Relaxed structures: Na3LuCl6

In Na3LuCl6, every Cl atom was replaced by F, Br or I. Each began in the structure of Na3LuCl6, and the atoms and the lattice relaxed within its symmetry.

Na3LuCl6 (R3), relaxed in r2SCAN+SOC (our DFT code):
{"group": "R3", "cell": {"a": 6.896, "c": 18.563}, "sites": [["Cl", "9b", 0.0012, 0.368, 0.432], ["Cl", "9b", 0.042, 0.6745, 0.2705], ["Lu", "3a", 0, 0, 0.6911], ["Na", "3a", 0, 0, 0.0002], ["Na", "3a", 0, 0, 0.1988], ["Na", "3a", 0, 0, 0.493]]}

Na3LuCl6 (R3), relaxed in WC (SIESTA):
{"group": "R3", "cell": {"a": 6.971, "c": 18.391}, "sites": [["Cl", "9b", 0.0084, 0.7139, 0.3962], ["Cl", "9b", 0.0419, 0.3351, 0.9006], ["Lu", "3a", 0, 0, 0.3081], ["Na", "3a", 0, 0, 0.0022], ["Na", "3a", 0, 0, 0.5108], ["Na", "3a", 0, 0, 0.798]]}

Na3LuF6 (R3), relaxed in PBEsol (our DFT code):
{"group": "R3", "cell": {"a": 5.737, "c": 15.134}, "sites": [["F", "9b", 0.0096, 0.3738, 0.5687], ["F", "9b", 0.0098, 0.7212, 0.3946], ["Lu", "3a", 0, 0, 0.3022], ["Na", "3a", 0, 0, 0.0083], ["Na", "3a", 0, 0, 0.5121], ["Na", "3a", 0, 0, 0.797]]}

Na3LuF6 (R3), relaxed in r2SCAN (our DFT code):
{"group": "R3", "cell": {"a": 5.708, "c": 15.02}, "sites": [["F", "9b", 0.04, 0.346, 0.7649], ["F", "9b", 0.0525, 0.6755, 0.2714], ["Lu", "3a", 0, 0, 0.6983], ["Na", "3a", 0, 0, 0.2026], ["Na", "3a", 0, 0, 0.4885], ["Na", "3a", 0, 0, 0.9922]]}

Na3LuF6 (R3), relaxed in r2SCAN+SOC (our DFT code):
{"group": "R3", "cell": {"a": 5.707, "c": 15.015}, "sites": [["F", "9b", 0.0401, 0.346, 0.7649], ["F", "9b", 0.0526, 0.6756, 0.2715], ["Lu", "3a", 0, 0, 0.6983], ["Na", "3a", 0, 0, 0.2026], ["Na", "3a", 0, 0, 0.4885], ["Na", "3a", 0, 0, 0.9922]]}

Na3LuF6 (R3), relaxed in WC (SIESTA):
{"group": "R3", "cell": {"a": 5.784, "c": 15.204}, "sites": [["F", "9b", 0.0419, 0.3418, 0.7646], ["F", "9b", 0.0557, 0.6763, 0.2723], ["Lu", "3a", 0, 0, 0.6976], ["Na", "3a", 0, 0, 0.2035], ["Na", "3a", 0, 0, 0.4873], ["Na", "3a", 0, 0, 0.9914]]}

Na3LuBr6 (R3), relaxed in PBEsol (our DFT code):
{"group": "R3", "cell": {"a": 7.283, "c": 19.498}, "sites": [["Br", "9b", 0.004, 0.371, 0.4325], ["Br", "9b", 0.0405, 0.6735, 0.2699], ["Lu", "3a", 0, 0, 0.6899], ["Na", "3a", 0, 0, 0.0016], ["Na", "3a", 0, 0, 0.1985], ["Na", "3a", 0, 0, 0.4932]]}

Na3LuBr6 (R3), relaxed in r2SCAN+SOC (our DFT code):
{"group": "R3", "cell": {"a": 7.29, "c": 19.712}, "sites": [["Br", "9b", 0.004, 0.3674, 0.432], ["Br", "9b", 0.038, 0.6733, 0.27], ["Lu", "3a", 0, 0, 0.6895], ["Na", "3a", 0, 0, 0.0026], ["Na", "3a", 0, 0, 0.1974], ["Na", "3a", 0, 0, 0.4949]]}

Na3LuBr6 (R3), relaxed in WC (SIESTA):
{"group": "R3", "cell": {"a": 7.356, "c": 19.4}, "sites": [["Br", "9b", 0.004, 0.3752, 0.4332], ["Br", "9b", 0.0427, 0.6726, 0.2696], ["Lu", "3a", 0, 0, 0.6904], ["Na", "3a", 0, 0, 0.0003], ["Na", "3a", 0, 0, 0.2011], ["Na", "3a", 0, 0, 0.4904]]}

Na3LuI6 (R3), relaxed in PBEsol (our DFT code):
{"group": "R3", "cell": {"a": 7.829, "c": 21.084}, "sites": [["I", "9b", 0.0057, 0.7009, 0.3972], ["I", "9b", 0.0351, 0.341, 0.9008], ["Lu", "3a", 0, 0, 0.3125], ["Na", "3a", 0, 0, 0.5032], ["Na", "3a", 0, 0, 0.805], ["Na", "3a", 0, 0, 0.9947]]}

Na3LuI6 (R3), relaxed in r2SCAN (our DFT code):
{"group": "R3", "cell": {"a": 7.876, "c": 21.454}, "sites": [["I", "9b", 0.0057, 0.6994, 0.3968], ["I", "9b", 0.0314, 0.3408, 0.9016], ["Lu", "3a", 0, 0, 0.3126], ["Na", "3a", 0, 0, 0.5016], ["Na", "3a", 0, 0, 0.8058], ["Na", "3a", 0, 0, 0.9941]]}

Na3LuI6 (R3), relaxed in r2SCAN+SOC (our DFT code):
{"group": "R3", "cell": {"a": 7.877, "c": 21.454}, "sites": [["I", "9b", 0.0077, 0.3649, 0.4317], ["I", "9b", 0.0328, 0.6724, 0.2698], ["Lu", "3a", 0, 0, 0.6874], ["Na", "3a", 0, 0, 0.0059], ["Na", "3a", 0, 0, 0.1942], ["Na", "3a", 0, 0, 0.4984]]}

Na3LuI6 (R3), relaxed in WC (SIESTA):
{"group": "R3", "cell": {"a": 7.891, "c": 21.012}, "sites": [["I", "9b", 0.0076, 0.3716, 0.4331], ["I", "9b", 0.0351, 0.6703, 0.269], ["Lu", "3a", 0, 0, 0.6877], ["Na", "3a", 0, 0, 0.0051], ["Na", "3a", 0, 0, 0.1972], ["Na", "3a", 0, 0, 0.4945]]}

Na3LuBr6 (R3), held on the lattice of Na3LuCl6, relaxed in HSE06 (our DFT code):
{"group": "R3", "cell": {"a": 6.963, "c": 18.731}, "sites": [["Br", "9b", 0.0015, 0.3578, 0.566], ["Br", "9b", 0.0239, 0.6669, 0.0662], ["Lu", "3a", 0, 0, 0.3112], ["Na", "3a", 0, 0, 0.5033], ["Na", "3a", 0, 0, 0.8037], ["Na", "3a", 0, 0, 0.9945]]}

Na3LuBr6 (R3), held on the lattice of Na3LuCl6, relaxed in PBEsol (our DFT code):
{"group": "R3", "cell": {"a": 6.899, "c": 18.439}, "sites": [["Br", "9b", 0.0245, 0.6694, 0.067], ["Br", "9b", 0.0266, 0.3337, 0.8984], ["Lu", "3a", 0, 0, 0.312], ["Na", "3a", 0, 0, 0.5047], ["Na", "3a", 0, 0, 0.8031], ["Na", "3a", 0, 0, 0.9935]]}

Na3LuBr6 (R3), held on the lattice of Na3LuCl6, relaxed in r2SCAN (our DFT code):
{"group": "R3", "cell": {"a": 6.898, "c": 18.567}, "sites": [["Br", "9b", 0.0004, 0.6873, 0.6001], ["Br", "9b", 0.0213, 0.3341, 0.7674], ["Lu", "3a", 0, 0, 0.6883], ["Na", "3a", 0, 0, 0.0067], ["Na", "3a", 0, 0, 0.1948], ["Na", "3a", 0, 0, 0.4983]]}

Na3LuBr6 (R3), held on the lattice of Na3LuCl6, relaxed in r2SCAN+SOC (our DFT code):
{"group": "R3", "cell": {"a": 6.897, "c": 18.563}, "sites": [["Br", "9b", 0.0006, 0.3547, 0.566], ["Br", "9b", 0.0206, 0.667, 0.0665], ["Lu", "3a", 0, 0, 0.3118], ["Na", "3a", 0, 0, 0.5017], ["Na", "3a", 0, 0, 0.8053], ["Na", "3a", 0, 0, 0.9933]]}

Na3LuBr6 (R3), held on the lattice of Na3LuCl6, relaxed in WC (SIESTA):
{"group": "R3", "cell": {"a": 6.971, "c": 18.391}, "sites": [["Br", "9b", 0.0002, 0.3659, 0.436], ["Br", "9b", 0.0074, 0.6971, 0.5987], ["Lu", "3a", 0, 0, 0.6882], ["Na", "3a", 0, 0, 0.0064], ["Na", "3a", 0, 0, 0.2012], ["Na", "3a", 0, 0, 0.4907]]}
